Relaxed structures from a DFT study of the aqueous cleavage of the Si-C bond of Si(OH)2F-CH3 (a cluster model of a low-k organosilicate) by HF; 3 further explicit waters

They can include metastable forms and fragments. Learned potentials proposed many of the starting structures.

The reactants' complex (1 C, 2 F, 12 H, 5 O and 1 Si atoms, singlet), relaxed in B3LYP-D4 in a continuum of water:
21
pbc="F F F"
O 1.384 1.03 0.781
Si -0.025 1.542 0.139
O -0.601 0.481 -0.971
F -1.164 1.522 1.302
C 0.126 3.27 -0.459
F 1.667 -1.637 0.843
O -0.378 -2.471 1.647
O 1.115 -1.358 -1.829
O -2.244 -1.46 0.129
H 1.543 0.061 0.873
H 0.046 -0.158 -1.392
H 0.463 3.935 0.351
H -0.845 3.637 -0.828
H 0.855 3.329 -1.283
H 0.686 -2.037 1.247
H -1.129 -2.1 1.073
H -0.539 -2.156 2.553
H 1.464 -1.573 -0.937
H 1.878 -1.031 -2.331
H -2.542 -2.078 -0.556
H -1.761 -0.747 -0.351

The products' complex (1 C, 2 F, 12 H, 5 O and 1 Si atoms, singlet), relaxed in B3LYP-D4 in a continuum of water:
21
pbc="F F F"
O -0.536 -1.382 -2.123
Si 1.047 -1.423 -1.879
O 1.559 -1.478 -0.362
F 1.658 -2.688 -2.656
C -0.199 2.042 -0.784
F 1.741 -0.191 -2.642
O -0.01 -0.902 1.676
O 0.426 1.549 2.754
O -2.118 -0.957 -0.082
H -1.179 -1.231 -1.36
H 0.975 -1.25 0.422
H 0.219 1.203 -0.212
H -0.899 1.658 -1.539
H -0.732 2.717 -0.097
H 1.372 1.764 2.77
H -1.462 -0.945 0.657
H 0.021 -1.551 2.396
H 0.042 2.198 2.142
H 0.165 -0.017 2.094
H -2.704 -1.706 0.106
H 0.615 2.589 -1.28

An intermediate (1 C, 2 F, 12 H, 5 O and 1 Si atoms, singlet), relaxed in B3LYP-D4 in a continuum of water:
21
pbc="F F F"
O -1.254 -0.576 -0.572
Si -0.138 0.575 -1.174
O 0.242 1.862 -0.137
F -1.476 1.488 -1.83
C 0.642 0.379 -2.86
F 1.109 -0.342 -0.363
O 1.254 -2.211 1.579
O -0.255 1.277 2.5
O -1.041 -1.094 1.931
H -2.167 -0.387 -0.838
H -0.293 2.651 -0.315
H 0.759 1.363 -3.341
H 1.621 -0.119 -2.834
H -0.029 -0.211 -3.508
H 1.36 -1.634 0.789
H 1.246 -3.12 1.24
H -0.185 -1.652 1.926
H 0.007 1.553 1.583
H 0.563 1.296 3.021
H -0.75 -0.165 2.275
H -1.217 -0.934 0.929

An intermediate (1 C, 2 F, 12 H, 5 O and 1 Si atoms, singlet), relaxed in B3LYP-D4 in a continuum of water:
21
pbc="F F F"
O -0.452 0.672 1.205
Si -1.342 -0.501 0.402
O 0.149 -0.64 -0.823
F -2.56 -0.513 1.588
C -2.445 -0.093 -1.036
F -0.973 -2.066 0.739
O 2.418 -1.569 0.166
O 0.897 1.663 -1.925
O 2.258 0.642 1.731
H -0.902 1.028 1.987
H 0.418 0.221 -1.257
H -1.963 0.618 -1.724
H -3.408 0.323 -0.709
H -2.647 -1.013 -1.61
H 0.992 -1.056 -0.465
H 2.312 -2.382 0.684
H 2.499 -0.84 0.833
H 0.412 1.871 -2.74
H 0.684 2.392 -1.321
H 2.367 0.548 2.689
H 1.283 0.696 1.586
